Relaxed structures from a DFT study of one Na atom on free-standing monolayer 1H-WS2 with one S vacancy in the upper face

They can include metastable forms and reference structures, such as a clean host or a free molecule. Learned potentials proposed many of the starting structures, and made any amorphous part.

A slab (NaS53W27, net moment 1 μB), relaxed in r2SCAN+rVV10:
81
Lattice="14.2655 8.2362 0 -14.2655 8.2362 0 0 0 17" pbc="T T F"
S 14.253 8.228 6.312
S 1.592 2.727 6.421
S -1.603 2.777 6.385
S -9.495 5.485 6.448
S 0.002 5.509 6.447
S 11.089 8.242 6.405
S -11.11 8.252 6.422
S -1.587 13.716 6.402
S 1.605 13.695 6.383
S -4.76 2.75 6.458
S 4.752 2.744 6.478
S -6.338 5.497 6.471
S -3.178 5.503 6.462
S 3.174 5.479 6.475
S 6.34 5.486 6.483
S 9.509 5.49 6.461
S -7.935 8.246 6.475
S -4.762 8.245 6.481
S -1.589 8.244 6.469
S 1.592 8.235 6.47
S 4.761 8.227 6.481
S 7.929 8.236 6.47
S -6.345 10.983 6.483
S -3.17 10.984 6.468
S 0.001 10.974 6.456
S 3.178 10.969 6.461
S 6.346 10.975 6.47
W -1.525 0.948 7.891
W 1.488 0.865 7.938
W 0.053 14.671 7.886
W -0.009 3.646 7.974
W 3.153 3.637 8.028
W -6.337 3.663 8.03
W -3.163 3.658 8.008
W 6.335 3.658 8.047
W -7.932 6.409 8.029
W -4.755 6.409 8.037
W -1.586 6.407 8.022
W 1.584 6.4 8.028
W 4.753 6.397 8.045
W 7.936 6.409 8.035
W 11.128 6.424 7.981
W -9.54 9.149 8.029
W 6.35 9.148 8.039
W -6.35 9.154 8.046
W -3.169 9.161 8.038
W 0.003 9.153 8.028
W 3.173 9.15 8.036
W 9.532 9.157 8.012
W -4.748 11.904 8.034
W -1.57 11.912 8.01
W 1.586 11.904 8.006
W 4.755 11.896 8.023
W 3.151 14.642 7.975
S -1.54 2.694 9.54
S 1.512 2.663 9.545
S -11.207 8.218 9.544
S 11.209 8.258 9.524
S -1.511 13.811 9.523
S 1.56 13.79 9.538
S -4.739 2.743 9.581
S 4.733 2.733 9.6
S -6.345 5.493 9.595
S -3.161 5.479 9.587
S -0.003 5.463 9.568
S 3.154 5.468 9.597
S 6.348 5.492 9.605
S 9.552 5.515 9.575
S -7.954 8.234 9.598
S -4.755 8.241 9.603
S -1.581 8.235 9.592
S 1.584 8.232 9.594
S 4.759 8.234 9.603
S 7.957 8.241 9.593
S -6.336 10.988 9.605
S -3.151 11.006 9.592
S 0.006 10.997 9.579
S 3.164 10.996 9.586
S 6.341 10.986 9.594
S 4.728 13.739 9.568
Na -0.142 16.375 10.688

A slab (NaS53W27, net moment 1 μB), relaxed in r2SCAN+rVV10:
81
Lattice="14.2655 8.2362 0 -14.2655 8.2362 0 0 0 17" pbc="T T F"
S -1.606 2.773 5.937
S 11.089 8.24 5.943
S 14.249 8.226 5.854
S 1.589 13.701 5.934
S 1.586 2.711 5.986
S 4.748 2.743 6.023
S -4.762 2.752 5.997
S -9.497 5.483 5.987
S -6.34 5.499 6.012
S -3.182 5.506 6.006
S 0.001 5.506 6.002
S 3.172 5.479 6.019
S 6.337 5.486 6.025
S 9.511 5.49 6.001
S -11.117 8.25 5.97
S -7.939 8.245 6.017
S -4.765 8.247 6.025
S -1.592 8.247 6.014
S 1.591 8.237 6.015
S 4.759 8.226 6.024
S 7.927 8.233 6.006
S -6.348 10.984 6.024
S -3.171 10.987 6.01
S 0 10.977 6.001
S 3.174 10.972 6.003
S 6.344 10.974 6.009
S -1.573 13.723 5.953
W -1.531 0.932 7.435
W -0.016 3.64 7.522
W -12.78 9.056 7.5
W 9.531 9.154 7.547
W 3.152 14.637 7.519
W -3.136 14.66 7.524
W 0.06 14.693 7.452
W 3.157 3.641 7.575
W -6.34 3.663 7.569
W -3.17 3.662 7.552
W 6.333 3.658 7.589
W -7.935 6.408 7.569
W -4.759 6.411 7.582
W -1.596 6.412 7.568
W 1.591 6.405 7.574
W 4.753 6.398 7.59
W 7.936 6.408 7.574
W -9.544 9.146 7.572
W 6.35 9.148 7.578
W -6.354 9.155 7.587
W -3.173 9.165 7.582
W 0.001 9.156 7.574
W 3.174 9.154 7.58
W -4.751 11.906 7.575
W -1.572 11.916 7.553
W 1.585 11.907 7.552
W 4.755 11.896 7.563
S 1.529 2.639 9.085
S -1.562 2.673 9.08
S -6.35 5.491 9.136
S -3.168 5.48 9.134
S -0.005 5.478 9.106
S 3.157 5.47 9.146
S 6.351 5.492 9.147
S 9.553 5.516 9.116
S -11.2 8.203 9.096
S -7.957 8.232 9.139
S -4.76 8.245 9.146
S -1.586 8.244 9.137
S 1.586 8.241 9.139
S 4.761 8.238 9.145
S 7.958 8.24 9.131
S 11.203 8.254 9.061
S -9.53 10.966 9.143
S -6.337 10.989 9.147
S -3.154 11.012 9.135
S 0.003 11.003 9.124
S 3.164 11 9.129
S 6.34 10.985 9.133
S 9.52 10.974 9.119
S 4.728 13.735 9.112
S -1.507 13.815 9.066
S 1.559 13.794 9.088
Na -0.018 3.619 11.146

A slab (NaS53W27, net moment 1 μB), relaxed in r2SCAN+rVV10:
81
Lattice="14.2655 8.2362 0 -14.2655 8.2362 0 0 0 17" pbc="T T F"
S -1.603 2.755 5.933
S -1.593 13.719 5.945
S 1.606 13.7 5.93
S -0.011 16.46 5.85
S -4.76 2.747 5.999
S 1.591 2.72 5.961
S 4.75 2.742 6.014
S -9.497 5.49 5.991
S -6.338 5.494 6.011
S -3.177 5.494 6.001
S 0 5.502 5.983
S 3.171 5.477 6.01
S 6.335 5.486 6.019
S 9.504 5.494 5.999
S -7.936 8.243 6.013
S -4.763 8.241 6.019
S -1.591 8.238 6.006
S 1.59 8.231 6.007
S 4.758 8.227 6.019
S 7.927 8.236 6.008
S 11.097 8.248 5.953
S -11.119 8.254 5.97
S -6.348 10.982 6.02
S -3.177 10.981 6.004
S 0 10.969 5.998
S 3.179 10.97 6
S 6.345 10.976 6.01
W 0.041 14.676 7.427
W -1.505 0.934 7.452
W 1.469 0.879 7.49
W -0.009 3.643 7.514
W -3.16 3.651 7.549
W 11.117 6.431 7.524
W -1.582 11.909 7.541
W 1.59 11.903 7.541
W 3.154 14.649 7.52
W 3.15 3.636 7.564
W -6.336 3.661 7.57
W 6.331 3.657 7.582
W -7.93 6.409 7.57
W -4.753 6.405 7.576
W -1.587 6.399 7.56
W 1.582 6.395 7.564
W 4.749 6.396 7.582
W 7.929 6.408 7.573
W -9.54 9.15 7.566
W 0.001 9.139 7.566
W 3.171 9.149 7.575
W 6.347 9.148 7.578
W -6.351 9.152 7.583
W -3.171 9.157 7.576
W 9.531 9.155 7.552
W -4.753 11.905 7.571
W 4.756 11.899 7.564
S -4.737 2.739 9.122
S -1.534 2.685 9.084
S 1.511 2.667 9.089
S 4.73 2.733 9.137
S -9.534 5.506 9.111
S -6.342 5.49 9.135
S -3.16 5.471 9.126
S -0.004 5.458 9.107
S 3.152 5.465 9.134
S 6.342 5.49 9.142
S 9.543 5.516 9.114
S -11.211 8.235 9.081
S -7.954 8.235 9.137
S -4.757 8.237 9.14
S -1.586 8.226 9.13
S 1.584 8.223 9.131
S 4.757 8.232 9.14
S 7.953 8.24 9.132
S 11.207 8.264 9.066
S -6.341 10.988 9.141
S -3.158 11.004 9.128
S 0.002 10.985 9.106
S 3.164 10.995 9.125
S 6.342 10.986 9.133
S -1.522 13.817 9.055
S 1.555 13.8 9.071
Na -0.005 12.849 11.15

A slab (NaS53W27, net moment 1 μB), relaxed in r2SCAN+rVV10:
81
Lattice="14.2655 8.2362 0 -14.2655 8.2362 0 0 0 17" pbc="T T F"
S -0.014 0.017 6.311
S 1.591 2.745 6.423
S -1.603 2.803 6.381
S -9.493 5.505 6.445
S 0.003 5.528 6.449
S -11.106 8.273 6.419
S 11.081 8.261 6.399
S -1.58 13.743 6.408
S 1.6 13.719 6.386
S -4.762 2.773 6.454
S 4.752 2.766 6.478
S -6.337 5.52 6.468
S -3.177 5.527 6.46
S 3.172 5.499 6.476
S 6.338 5.508 6.483
S 9.509 5.511 6.46
S 4.758 8.248 6.481
S -7.933 8.268 6.474
S -4.759 8.269 6.481
S -1.588 8.267 6.471
S 1.59 8.257 6.472
S 7.926 8.257 6.467
S -6.344 11.006 6.483
S -3.167 11.009 6.47
S 0.001 10.998 6.46
S 3.175 10.991 6.462
S 6.344 10.996 6.467
W 1.497 0.871 7.938
W -1.54 0.967 7.882
W 0.062 14.706 7.895
W -6.338 3.684 8.026
W -3.164 3.68 8.005
W -0.01 3.665 7.975
W 3.153 3.657 8.029
W 6.335 3.679 8.046
W -11.11 6.427 7.973
W -7.93 6.431 8.026
W -4.754 6.432 8.036
W -1.585 6.428 8.023
W 1.584 6.421 8.03
W 4.752 6.418 8.045
W 7.935 6.43 8.033
W 11.127 6.448 7.981
W -9.538 9.17 8.028
W -6.348 9.176 8.045
W -3.167 9.184 8.04
W 0.003 9.176 8.031
W 3.172 9.172 8.037
W 6.348 9.17 8.037
W 9.529 9.179 8.007
W -4.748 11.927 8.035
W -1.569 11.937 8.013
W 1.586 11.928 8.01
W 4.755 11.918 8.021
S -1.545 2.712 9.535
S 1.514 2.676 9.542
S -11.2 8.234 9.546
S 11.202 8.281 9.522
S -1.509 13.84 9.525
S 1.566 13.816 9.542
S -4.74 2.765 9.577
S 4.734 2.754 9.6
S -9.534 5.524 9.567
S -6.344 5.514 9.592
S -3.162 5.5 9.586
S -0.003 5.482 9.569
S 3.154 5.488 9.598
S 6.348 5.513 9.605
S 9.551 5.537 9.575
S -7.952 8.255 9.596
S -4.755 8.263 9.602
S -1.581 8.256 9.594
S 1.584 8.253 9.596
S 4.759 8.256 9.602
S 7.955 8.263 9.59
S -6.335 11.01 9.605
S -3.15 11.029 9.594
S 0.006 11.02 9.582
S 3.165 11.018 9.587
S 6.341 11.008 9.591
Na 14.1 8.207 10.689

A slab (NaS53W27, net moment 1 μB), relaxed in r2SCAN+rVV10:
81
Lattice="14.2655 8.2362 0 -14.2655 8.2362 0 0 0 17" pbc="T T F"
Na 12.635 9.162 5.867
S 0.001 16.454 7.848
S -1.603 2.788 7.918
S 11.074 8.231 7.936
S -1.579 13.71 7.93
S 1.596 13.693 7.917
S 1.596 2.719 7.952
S -4.769 2.752 7.979
S -9.5 5.484 7.976
S -6.344 5.498 7.998
S -3.181 5.508 7.989
S 0.005 5.509 7.977
S 3.173 5.48 8.001
S 6.338 5.484 8.011
S -7.936 8.242 8.003
S -4.764 8.243 8.009
S -1.589 8.241 7.998
S 1.59 8.235 8
S 4.756 8.226 8.01
S 7.918 8.231 7.994
S -11.109 8.252 7.953
S -9.512 10.978 8.005
S -6.347 10.979 8.011
S -3.174 10.978 7.994
S 0.001 10.969 7.985
S 3.174 10.968 7.991
S 6.338 10.974 7.996
S -4.759 13.718 7.988
W -1.525 0.944 9.423
W 0.052 14.674 9.427
W -0.004 3.644 9.502
W -3.171 3.659 9.531
W -12.771 9.09 9.476
W 9.522 9.157 9.531
W -1.574 11.907 9.534
W 1.584 11.904 9.536
W -3.134 14.648 9.508
W 3.147 14.641 9.504
W 3.154 3.637 9.552
W -6.342 3.661 9.553
W -7.936 6.407 9.556
W -4.758 6.408 9.564
W -1.586 6.403 9.55
W 1.585 6.399 9.556
W 4.752 6.396 9.573
W 7.935 6.405 9.56
W -9.54 9.146 9.555
W 3.171 9.15 9.566
W 6.345 9.147 9.565
W -6.352 9.151 9.574
W -3.171 9.157 9.566
W 0.001 9.151 9.558
W -7.932 11.891 9.574
W -4.751 11.899 9.561
W 4.751 11.896 9.551
S 11.207 8.258 11.038
S -1.508 13.806 11.049
S -4.741 2.739 11.103
S -1.543 2.685 11.061
S 1.518 2.655 11.069
S 4.73 2.731 11.126
S -6.349 5.489 11.121
S -3.163 5.474 11.113
S -0.003 5.457 11.097
S 3.154 5.465 11.125
S 6.348 5.49 11.132
S -11.206 8.217 11.075
S -7.957 8.231 11.126
S -4.758 8.237 11.132
S -1.582 8.231 11.121
S 1.582 8.231 11.124
S 4.757 8.233 11.132
S 7.956 8.24 11.117
S -6.338 10.985 11.134
S -3.152 11.003 11.119
S 0.002 10.998 11.107
S 3.16 10.997 11.117
S 6.339 10.985 11.12
S -4.712 13.748 11.102
S 4.723 13.738 11.098
S 1.552 13.794 11.069

A slab (NaS53W27, net moment 1 μB), relaxed in r2SCAN+rVV10:
81
Lattice="14.2655 8.2362 0 -14.2655 8.2362 0 0 0 17" pbc="T T F"
Na 12.614 7.283 5.867
S -0.001 -0.001 7.846
S -1.604 2.774 7.916
S 11.08 8.253 7.94
S -1.579 13.705 7.94
S 1.601 13.696 7.916
S 1.595 2.726 7.954
S 4.753 2.744 8.006
S -4.767 2.757 7.984
S -9.497 5.486 7.978
S -6.341 5.497 8.001
S -3.179 5.502 7.992
S 0.002 5.505 7.977
S 3.172 5.48 8.003
S 6.336 5.486 8.012
S 9.506 5.489 7.988
S -7.934 8.243 8.004
S -4.764 8.24 8.011
S -1.59 8.239 7.999
S 1.59 8.232 8.001
S 4.755 8.227 8.011
S 7.916 8.235 7.994
S -11.108 8.255 7.954
S -6.347 10.98 8.012
S -3.176 10.974 7.994
S 0.004 10.965 7.984
S 3.175 10.969 7.992
S 6.34 10.977 7.999
W -1.52 0.95 9.428
W 0.062 14.68 9.427
W 1.493 0.863 9.475
W -0.009 3.643 9.504
W -3.163 3.655 9.535
W 11.125 6.423 9.512
W 9.518 9.161 9.533
W -1.573 11.899 9.533
W 1.584 11.905 9.535
W 3.149 14.643 9.504
W 3.154 3.639 9.555
W -6.341 3.663 9.558
W 6.334 3.657 9.574
W -7.933 6.408 9.558
W -4.756 6.406 9.567
W -1.586 6.402 9.553
W 1.583 6.398 9.558
W 4.75 6.397 9.574
W 7.933 6.409 9.56
W -9.537 9.149 9.556
W 0.002 9.15 9.558
W 6.344 9.149 9.567
W -6.35 9.152 9.574
W -3.171 9.156 9.567
W 3.17 9.151 9.567
W -4.749 11.902 9.56
W 4.751 11.898 9.553
S 11.204 8.264 11.041
S -1.507 13.807 11.041
S -4.741 2.739 11.108
S -1.54 2.685 11.071
S 1.517 2.658 11.073
S 4.732 2.732 11.128
S -6.347 5.491 11.125
S -3.161 5.473 11.117
S -0.003 5.457 11.099
S 3.153 5.467 11.127
S 6.347 5.492 11.133
S 9.552 5.515 11.102
S -11.206 8.222 11.072
S -7.955 8.234 11.128
S -4.756 8.238 11.133
S -1.582 8.232 11.122
S 1.581 8.23 11.125
S 4.756 8.235 11.133
S 7.954 8.242 11.12
S -6.336 10.988 11.133
S -3.151 11.003 11.119
S 0.002 10.997 11.107
S 3.159 10.998 11.117
S 6.338 10.986 11.122
S 4.724 13.741 11.099
S 1.555 13.796 11.07

A slab (NaS53W27, net moment 1 μB), relaxed in r2SCAN+rVV10:
81
Lattice="14.2655 8.2362 0 -14.2655 8.2362 0 0 0 17" pbc="T T F"
Na -0.003 1.905 5.866
S -0.001 -0.001 7.847
S -1.608 2.749 7.94
S 1.606 2.748 7.941
S -11.062 8.236 7.917
S 11.06 8.236 7.917
S -6.337 5.491 7.999
S -3.175 5.498 7.995
S -0.001 5.494 7.989
S 3.172 5.497 7.995
S 6.335 5.491 7.999
S -7.913 8.236 7.993
S -4.748 8.239 8.011
S -1.584 8.241 8.012
S 1.582 8.241 8.012
S 4.746 8.239 8.011
S 7.911 8.236 7.992
S -9.495 10.984 7.985
S -6.335 10.977 8.002
S -3.161 10.983 8.004
S -0.001 10.982 8.007
S 3.159 10.983 8.004
S 6.333 10.977 8.001
S 9.493 10.984 7.985
S -4.767 13.716 7.978
S -1.563 13.726 7.955
S 1.562 13.725 7.955
S 4.765 13.716 7.978
W -12.684 9.075 9.429
W 12.682 9.078 9.427
W -3.175 3.647 9.533
W -0.001 3.624 9.513
W 3.173 3.647 9.534
W -11.108 6.421 9.505
W 11.106 6.421 9.505
W -9.52 9.146 9.536
W 9.517 9.146 9.536
W 0 14.746 9.476
W -7.929 6.406 9.553
W -4.752 6.402 9.567
W -1.585 6.396 9.561
W 1.583 6.396 9.561
W 4.75 6.402 9.567
W 7.927 6.406 9.553
W -6.341 9.15 9.568
W 6.338 9.15 9.568
W -3.166 9.158 9.575
W -0.001 9.156 9.575
W 3.164 9.158 9.575
W -7.924 11.894 9.558
W -4.75 11.9 9.559
W -1.575 11.919 9.556
W 1.573 11.919 9.556
W 4.748 11.9 9.559
W 7.922 11.894 9.558
S -1.556 2.636 11.042
S 1.554 2.635 11.042
S -0.001 5.44 11.103
S -9.539 5.508 11.1
S -6.347 5.488 11.123
S -3.162 5.462 11.12
S 3.16 5.461 11.12
S 6.345 5.488 11.123
S 9.537 5.509 11.1
S -11.172 8.225 11.071
S -7.946 8.235 11.117
S -4.754 8.234 11.134
S -1.583 8.227 11.134
S 1.581 8.227 11.134
S 4.752 8.234 11.133
S 7.944 8.235 11.117
S 11.17 8.226 11.071
S -9.524 10.97 11.108
S -6.338 10.986 11.126
S -3.159 11.006 11.128
S -0.001 11.006 11.129
S 3.157 11.006 11.128
S 6.336 10.985 11.126
S 9.522 10.97 11.108
S -1.543 13.828 11.073
S 1.542 13.828 11.074
